Relaxed point defects in CuVO3 (R-3)

Each is one defect in a periodic cell, named by the atoms that it adds and removes. Nearby atoms may have rearranged, and its site needn't be the most stable one. Unless it was free, the lattice is the bulk crystal's, which may come from another functional.

Hf in place of one V atom (Cu38HfO114V37, charge -1), relaxed in r2SCAN:
190
Lattice="7.393 9.9595 4.6863 12.3217 -1.4228 -4.6863 -4.9287 11.3823 -4.6863" pbc="T T T"
O 8.248 8.372 -8.291
O 5.59 10.009 -8.291
O 8.334 11.495 -8.29
Cu 7.391 9.959 -7.402
Cu 7.388 7.103 -6.691
Cu 4.919 11.389 -6.689
Cu 9.866 11.385 -6.688
O 8.994 4.401 -5.767
O 11.402 5.54 -5.781
O 6.461 5.57 -5.764
O 9.215 7.035 -5.779
O 1.557 8.696 -5.782
O 6.449 8.657 -5.784
O 3.947 9.842 -5.778
O 8.987 9.795 -5.783
O 11.657 11.348 -5.763
O 1.775 11.351 -5.765
O 6.734 11.425 -5.782
O 4.056 12.961 -5.765
O 9.012 13.002 -5.778
O 11.404 14.127 -5.765
O 9.213 15.644 -5.779
O 4.23 7.044 -5.741
O 11.496 8.679 -5.743
O 6.448 14.156 -5.741
V 12.335 4.249 -4.987
V 7.394 4.267 -4.981
V -0.026 8.533 -4.986
V 4.855 8.543 -4.964
V 9.885 8.471 -4.965
V 2.46 12.804 -4.981
V 12.321 12.808 -4.98
V 7.432 12.864 -4.964
V 9.865 17.097 -4.986
V 12.325 1.418 -4.386
V 4.919 5.678 -4.386
V 9.874 5.654 -4.4
V -2.474 9.956 -4.387
V 2.419 9.96 -4.4
Hf 7.39 9.959 -4.376
V 12.333 9.959 -4.386
V 4.919 14.241 -4.387
V 9.877 14.264 -4.399
V 12.321 18.504 -4.386
O 8.326 0.118 -3.611
O 10.724 1.273 -3.614
O 8.059 2.878 -3.607
O 12.998 2.875 -3.611
O 10.804 4.349 -3.618
O 5.867 4.368 -3.614
O 3.323 5.513 -3.593
O 8.275 5.519 -3.613
O 13.195 5.515 -3.609
O 5.585 7.116 -3.605
O 10.611 7.082 -3.646
O 0.64 7.154 -3.61
O -1.549 8.645 -3.611
O 3.288 8.608 -3.645
O 13.274 8.659 -3.595
O 0.823 9.808 -3.617
O 10.755 9.817 -3.603
O -1.798 11.415 -3.616
O 3.102 11.413 -3.614
O 12.994 11.435 -3.615
O 0.923 12.921 -3.606
O 5.831 12.945 -3.605
O 10.793 12.945 -3.613
O -1.6 14.069 -3.609
O 3.311 14.075 -3.614
O 13.189 14.078 -3.605
O 8.272 14.186 -3.644
O 5.574 15.706 -3.595
O 10.544 15.722 -3.618
O 15.446 15.689 -3.612
O 8.337 17.208 -3.61
O 13.246 17.188 -3.617
O 10.723 18.358 -3.609
O 8.503 8.539 -3.549
O 5.603 9.705 -3.547
O 8.064 11.633 -3.548
Cu 4.926 2.84 -2.686
Cu 9.856 2.841 -2.675
Cu 14.795 2.855 -2.693
Cu -2.466 7.099 -2.694
Cu 2.433 7.092 -2.684
Cu 7.388 7.081 -2.679
Cu 12.351 7.101 -2.685
Cu -0.007 11.385 -2.675
Cu 4.898 11.402 -2.68
Cu 9.886 11.399 -2.677
Cu 14.788 11.385 -2.687
Cu 2.458 15.655 -2.687
Cu 7.386 15.687 -2.685
Cu 12.324 15.654 -2.676
Cu 9.841 19.926 -2.695
Cu 4.914 0 -2.004
Cu 2.469 4.256 -1.997
Cu 7.392 4.26 -1.996
Cu 12.331 4.273 -1.996
Cu -0.002 8.525 -1.996
Cu 4.899 8.505 -1.982
Cu 9.897 8.528 -1.981
Cu 14.792 8.547 -1.998
Cu 2.457 12.809 -1.996
Cu 7.378 12.844 -1.981
Cu 12.326 12.807 -1.996
Cu 17.254 12.793 -2.005
Cu 0.004 17.083 -2.005
Cu 4.915 17.073 -1.997
Cu 9.847 17.078 -1.995
O 4.06 1.576 -1.078
O 1.533 2.724 -1.075
O 6.452 2.728 -1.076
O -0.654 4.21 -1.08
O 4.266 4.227 -1.075
O 9.183 4.242 -1.077
O 1.613 5.84 -1.082
O 6.533 5.847 -1.08
O 11.462 5.848 -1.065
O 16.394 5.867 -1.081
O 4.002 7.004 -1.074
O 8.934 7.001 -1.058
O 13.849 7.016 -1.081
O 1.794 8.49 -1.063
O 6.743 8.494 -1.07
O 11.646 8.502 -1.074
O 16.586 8.504 -1.074
O 4.058 10.103 -1.059
O 8.984 10.131 -1.071
O 13.919 10.119 -1.077
O 1.543 11.267 -1.077
O 6.447 11.253 -1.07
O 11.383 11.272 -1.078
O 16.318 11.267 -1.078
O 4.259 12.759 -1.078
O 9.182 12.774 -1.057
O 14.124 12.762 -1.076
O 1.598 14.389 -1.077
O 6.527 14.373 -1.075
O 11.448 14.371 -1.078
O 3.99 15.532 -1.076
O 8.917 15.541 -1.063
O 1.796 17.036 -1.079
O 6.713 17.024 -1.081
O 4.055 18.65 -1.077
O 6.434 19.802 -1.08
V 2.465 1.416 -0.296
V 4.934 5.689 -0.297
V 9.859 5.691 -0.29
V 2.461 9.958 -0.29
V 7.391 9.959 -0.291
V 12.319 9.967 -0.297
V 17.253 9.965 -0.296
V 4.922 14.223 -0.297
V 9.855 14.23 -0.289
V 2.456 18.497 -0.297
V 4.926 2.845 0.297
V 2.47 7.114 0.297
V 7.396 7.119 0.298
V 12.315 7.121 0.296
V 4.927 11.374 0.298
V 9.847 11.384 0.299
V 14.783 11.383 0.296
V 2.461 15.649 0.295
V 7.386 15.643 0.297
O 5.594 4.308 1.073
O 3.407 5.805 1.074
O 8.322 5.81 1.082
O 5.796 6.959 1.076
O 10.723 6.965 1.084
O 3.132 8.571 1.083
O 8.058 8.578 1.084
O 12.98 8.587 1.073
O 5.861 10.072 1.085
O 10.785 10.078 1.076
O 3.331 11.227 1.083
O 8.252 11.227 1.087
O 13.183 11.229 1.074
O 5.59 12.84 1.075
O 10.519 12.84 1.083
O 3.394 14.339 1.072
O 8.317 14.342 1.084
O 5.784 15.486 1.074
Cu 4.929 8.537 2.003
Cu 9.853 8.539 2.002
Cu 7.389 12.803 2.003
Cu 7.392 9.959 2.686
O 6.459 8.428 3.613
O 9.183 9.917 3.614
O 6.531 11.533 3.613

Hf in place of one V atom (Cu38HfO114V37, charge +1), loosely relaxed in r2SCAN:
190
Lattice="7.393 9.9595 4.6863 12.3217 -1.4228 -4.6863 -4.9287 11.3823 -4.6863" pbc="T T T"
O 8.249 8.375 -8.286
O 5.592 10.009 -8.285
O 8.338 11.495 -8.284
Cu 7.394 9.961 -7.386
Cu 7.386 7.108 -6.694
Cu 4.93 11.391 -6.691
Cu 9.865 11.384 -6.694
O 8.999 4.404 -5.773
O 11.405 5.538 -5.781
O 6.462 5.578 -5.764
O 9.209 7.038 -5.788
O 1.557 8.7 -5.784
O 6.456 8.667 -5.763
O 11.494 8.677 -5.754
O 8.983 9.798 -5.766
O 3.956 9.852 -5.784
O 1.778 11.349 -5.773
O 11.657 11.348 -5.767
O 6.743 11.422 -5.762
O 4.06 12.963 -5.767
O 9.015 12.999 -5.779
O 11.403 14.131 -5.769
O 9.218 15.645 -5.779
O 4.233 7.053 -5.745
O 6.456 14.155 -5.746
V 12.342 4.246 -4.992
V 7.396 4.269 -4.989
V -0.028 8.532 -4.993
V 4.849 8.549 -4.976
V 9.89 8.465 -4.981
V 2.461 12.805 -4.99
V 12.323 12.809 -4.989
V 7.439 12.873 -4.973
V 9.868 17.103 -4.991
V 12.328 1.415 -4.379
V 9.879 5.645 -4.398
V 4.923 5.684 -4.382
V -2.476 9.958 -4.38
V 2.41 9.963 -4.398
V 12.335 9.962 -4.385
V 4.917 14.242 -4.383
V 9.881 14.273 -4.394
V 12.324 18.507 -4.379
Hf 7.397 9.961 -4.346
O 10.614 7.082 -3.657
O 3.286 8.609 -3.656
O 8.324 0.12 -3.615
O 10.726 1.27 -3.608
O 8.058 2.879 -3.612
O 13.001 2.876 -3.61
O 10.807 4.347 -3.615
O 5.869 4.373 -3.614
O 3.327 5.521 -3.595
O 8.28 5.515 -3.615
O 13.2 5.515 -3.608
O 5.584 7.123 -3.599
O 0.638 7.155 -3.609
O -1.549 8.643 -3.614
O 13.272 8.659 -3.601
O 0.822 9.808 -3.614
O 10.756 9.811 -3.606
O -1.798 11.417 -3.613
O 3.095 11.416 -3.618
O 12.994 11.434 -3.617
O 0.924 12.924 -3.612
O 5.834 12.947 -3.605
O 10.798 12.951 -3.615
O -1.597 14.075 -3.612
O 3.312 14.075 -3.614
O 13.192 14.076 -3.609
O 8.273 14.191 -3.647
O 5.578 15.704 -3.599
O 10.545 15.726 -3.612
O 15.449 15.686 -3.614
O 8.336 17.211 -3.611
O 13.249 17.189 -3.611
O 10.723 18.361 -3.609
O 8.507 8.529 -3.525
O 5.595 9.714 -3.523
O 8.072 11.641 -3.52
Cu 4.93 2.844 -2.688
Cu 9.856 2.841 -2.676
Cu 14.799 2.86 -2.691
Cu -2.461 7.101 -2.693
Cu 2.438 7.1 -2.682
Cu 7.392 7.076 -2.67
Cu 12.354 7.104 -2.686
Cu -0.005 11.392 -2.677
Cu 4.892 11.41 -2.673
Cu 9.893 11.409 -2.671
Cu 14.79 11.387 -2.691
Cu 2.459 15.659 -2.686
Cu 7.388 15.693 -2.681
Cu 12.328 15.656 -2.675
Cu 9.842 19.93 -2.696
Cu 4.914 0.001 -2.009
Cu 2.471 4.256 -1.998
Cu 7.397 4.26 -2.002
Cu 12.334 4.273 -1.998
Cu 0 8.518 -1.999
Cu 4.903 8.488 -2.006
Cu 9.911 8.533 -2.009
Cu 14.793 8.547 -1.999
Cu 2.455 12.803 -2.001
Cu 7.372 12.848 -2.003
Cu 12.328 12.813 -1.999
Cu 17.256 12.791 -2.009
Cu 0.008 17.082 -2.007
Cu 4.915 17.072 -1.999
Cu 9.845 17.081 -1.997
O 4.062 1.582 -1.081
O 1.535 2.726 -1.072
O 6.455 2.73 -1.081
O -0.651 4.21 -1.079
O 4.271 4.236 -1.08
O 9.188 4.241 -1.079
O 1.618 5.841 -1.084
O 6.541 5.854 -1.085
O 11.465 5.85 -1.069
O 16.395 5.867 -1.08
O 4.012 7.013 -1.071
O 8.944 7.006 -1.055
O 13.85 7.019 -1.082
O 1.8 8.489 -1.067
O 6.748 8.499 -1.064
O 11.639 8.506 -1.077
O 16.589 8.504 -1.072
O 4.059 10.096 -1.059
O 8.985 10.136 -1.068
O 13.914 10.121 -1.084
O 1.543 11.268 -1.078
O 6.455 11.254 -1.066
O 11.378 11.278 -1.085
O 16.319 11.267 -1.081
O 4.266 12.751 -1.089
O 9.183 12.784 -1.052
O 14.125 12.766 -1.082
O 1.599 14.387 -1.083
O 6.535 14.363 -1.077
O 11.451 14.38 -1.08
O 3.997 15.527 -1.082
O 8.919 15.547 -1.063
O 1.801 17.035 -1.08
O 6.714 17.022 -1.084
O 4.056 18.652 -1.075
O 6.436 19.803 -1.08
V 2.467 1.418 -0.3
V 4.943 5.69 -0.304
V 9.864 5.692 -0.296
V 2.464 9.956 -0.297
V 7.396 9.963 -0.291
V 12.318 9.971 -0.306
V 17.254 9.966 -0.299
V 4.924 14.218 -0.307
V 9.858 14.239 -0.294
V 2.459 18.497 -0.3
V 4.927 2.849 0.297
V 2.472 7.116 0.302
V 7.402 7.123 0.309
V 12.315 7.121 0.3
V 4.929 11.372 0.305
V 9.848 11.392 0.308
V 14.784 11.384 0.295
V 2.464 15.648 0.296
V 7.39 15.643 0.303
O 5.597 4.314 1.069
O 3.411 5.807 1.069
O 8.325 5.809 1.082
O 5.802 6.962 1.079
O 10.724 6.964 1.085
O 3.13 8.573 1.086
O 8.063 8.582 1.092
O 12.978 8.59 1.067
O 5.863 10.071 1.088
O 10.786 10.084 1.076
O 3.332 11.226 1.082
O 8.253 11.23 1.092
O 13.182 11.23 1.068
O 5.59 12.837 1.075
O 10.522 12.847 1.085
O 3.399 14.336 1.064
O 8.321 14.345 1.087
O 5.786 15.484 1.069
Cu 4.929 8.539 2.006
Cu 9.859 8.542 2.007
Cu 7.389 12.807 2.007
Cu 7.392 9.959 2.687
O 6.461 8.429 3.617
O 9.186 9.918 3.616
O 6.534 11.534 3.616

Hf in place of one V atom (Cu38HfO114V37, atomic moments summing to 1.1 μB), relaxed in r2SCAN:
190
Lattice="7.393 9.9595 4.6863 12.3217 -1.4228 -4.6863 -4.9287 11.3823 -4.6863" pbc="T T T"
O 8.249 8.372 -8.286
O 5.59 10.005 -8.282
O 8.335 11.49 -8.285
Cu 7.392 9.957 -7.384
Cu 7.385 7.101 -6.693
Cu 4.928 11.386 -6.686
Cu 9.865 11.375 -6.688
O 8.996 4.394 -5.767
O 11.4 5.529 -5.785
O 6.46 5.566 -5.766
O 9.206 7.033 -5.784
O 1.559 8.696 -5.784
O 6.459 8.656 -5.762
O 11.495 8.673 -5.757
O 3.959 9.842 -5.777
O 8.983 9.788 -5.761
O 1.778 11.344 -5.77
O 11.659 11.343 -5.768
O 6.744 11.414 -5.758
O 4.058 12.958 -5.767
O 9.013 12.988 -5.782
O 11.401 14.127 -5.771
O 9.219 15.64 -5.782
O 4.236 7.047 -5.742
O 6.454 14.149 -5.75
V 12.341 4.241 -4.992
V 7.391 4.258 -4.985
V -0.029 8.528 -4.992
V 4.856 8.542 -4.967
V 9.896 8.455 -4.978
V 2.459 12.799 -4.987
V 12.323 12.806 -4.99
V 7.438 12.869 -4.972
V 9.866 17.099 -4.99
V 12.328 1.411 -4.382
V 9.877 5.636 -4.401
V 4.925 5.675 -4.387
V -2.476 9.954 -4.385
V 2.415 9.957 -4.398
V 12.338 9.961 -4.389
V 4.916 14.231 -4.388
V 9.881 14.268 -4.4
V 12.323 18.501 -4.38
Hf 7.397 9.951 -4.346
O 10.619 7.075 -3.664
O 3.291 8.605 -3.65
O 8.272 14.185 -3.655
O 8.32 0.11 -3.611
O 10.726 1.263 -3.609
O 8.059 2.869 -3.611
O 13.001 2.871 -3.612
O 10.808 4.341 -3.615
O 5.869 4.362 -3.616
O 3.325 5.512 -3.6
O 8.278 5.508 -3.615
O 13.196 5.51 -3.612
O 0.64 7.15 -3.612
O 5.585 7.11 -3.601
O -1.549 8.64 -3.616
O 13.268 8.654 -3.601
O 0.823 9.805 -3.616
O 10.76 9.806 -3.609
O -1.801 11.414 -3.612
O 3.102 11.41 -3.616
O 12.997 11.43 -3.62
O 0.925 12.918 -3.611
O 5.837 12.943 -3.606
O 10.797 12.946 -3.619
O -1.597 14.069 -3.615
O 3.314 14.069 -3.615
O 13.19 14.072 -3.611
O 5.578 15.696 -3.604
O 10.542 15.721 -3.615
O 15.45 15.684 -3.612
O 8.334 17.205 -3.612
O 13.249 17.186 -3.607
O 10.72 18.354 -3.611
O 8.51 8.526 -3.511
O 5.602 9.703 -3.522
O 8.079 11.629 -3.516
Cu 4.929 2.833 -2.694
Cu 9.856 2.834 -2.677
Cu 14.8 2.852 -2.698
Cu -2.461 7.094 -2.695
Cu 2.437 7.091 -2.685
Cu 7.387 7.062 -2.671
Cu 12.348 7.098 -2.682
Cu -0.007 11.384 -2.678
Cu 4.893 11.403 -2.672
Cu 9.899 11.4 -2.669
Cu 14.786 11.383 -2.684
Cu 2.456 15.648 -2.689
Cu 12.322 15.649 -2.676
Cu 7.384 15.678 -2.681
Cu 9.838 19.92 -2.693
Cu 4.915 -0.006 -2.014
Cu 2.469 4.252 -2
Cu 7.395 4.254 -2
Cu 12.336 4.272 -1.998
Cu 0.002 8.514 -1.999
Cu 4.903 8.495 -1.996
Cu 9.902 8.537 -2.016
Cu 14.796 8.543 -1.998
Cu 2.455 12.803 -2
Cu 7.369 12.832 -2
Cu 12.328 12.811 -2.002
Cu 17.253 12.788 -2.008
Cu 0.008 17.081 -2.008
Cu 4.915 17.071 -2.001
Cu 9.847 17.076 -1.993
O 4.061 1.573 -1.083
O 1.534 2.72 -1.072
O 6.454 2.722 -1.083
O -0.652 4.203 -1.08
O 4.268 4.228 -1.084
O 9.183 4.236 -1.079
O 1.617 5.835 -1.086
O 6.543 5.847 -1.083
O 11.462 5.848 -1.07
O 16.395 5.865 -1.081
O 4.011 7.01 -1.073
O 8.941 6.998 -1.053
O 13.848 7.016 -1.086
O 1.797 8.485 -1.067
O 6.744 8.495 -1.07
O 11.62 8.502 -1.076
O 16.589 8.499 -1.07
O 4.056 10.097 -1.051
O 8.982 10.13 -1.072
O 13.909 10.113 -1.088
O 6.448 11.247 -1.072
O 1.542 11.264 -1.077
O 11.373 11.275 -1.095
O 16.316 11.259 -1.076
O 4.258 12.749 -1.083
O 14.126 12.755 -1.083
O 1.599 14.391 -1.087
O 6.533 14.355 -1.078
O 11.448 14.372 -1.083
O 3.996 15.526 -1.082
O 8.918 15.539 -1.067
O 1.8 17.033 -1.079
O 6.713 17.017 -1.085
O 4.056 18.648 -1.076
O 6.434 19.798 -1.084
O 9.179 12.777 -1.05
V 2.467 1.412 -0.298
V 4.939 5.683 -0.303
V 9.862 5.682 -0.292
V 2.456 9.952 -0.29
V 7.39 9.955 -0.29
V 12.312 9.971 -0.309
V 17.257 9.959 -0.293
V 4.919 14.215 -0.303
V 9.858 14.234 -0.293
V 2.458 18.496 -0.296
V 4.928 2.841 0.291
V 2.47 7.111 0.298
V 7.403 7.116 0.304
V 12.314 7.115 0.298
V 4.924 11.365 0.305
V 9.84 11.389 0.303
V 14.785 11.373 0.293
V 2.463 15.649 0.294
V 7.388 15.639 0.298
O 5.598 4.306 1.064
O 3.411 5.803 1.067
O 8.325 5.806 1.084
O 5.803 6.955 1.078
O 10.726 6.955 1.087
O 3.126 8.569 1.087
O 8.061 8.579 1.087
O 12.976 8.585 1.062
O 5.86 10.064 1.087
O 10.78 10.08 1.068
O 3.329 11.222 1.089
O 8.248 11.229 1.09
O 13.177 11.221 1.062
O 5.587 12.833 1.075
O 10.519 12.84 1.083
O 3.396 14.333 1.064
O 8.322 14.344 1.085
O 5.785 15.479 1.068
Cu 4.928 8.53 2.005
Cu 9.858 8.539 2
Cu 7.385 12.804 2.006
Cu 7.393 9.955 2.687
O 6.46 8.425 3.618
O 9.184 9.913 3.615
O 6.533 11.527 3.616
